Relaxed crystal structures

Sr2NiOsO6 (P21/c), relaxed in r2SCAN:
{"group": "P2_1/c", "cell": {"a": 5.58, "b": 5.534, "c": 9.607, "beta": 125.54}, "sites": [["Sr", "4e", 0.248, 0.0064, 0.7495], ["Ni", "2a", 0, 0, 0], ["Os", "2d", 0.5, 0, 0.5], ["O", "4e", 0.2243, 0.2344, 0.4772], ["O", "4e", 0.2451, 0.7471, 0.4778], ["O", "4e", 0.3003, 0.001, 0.2568]]}
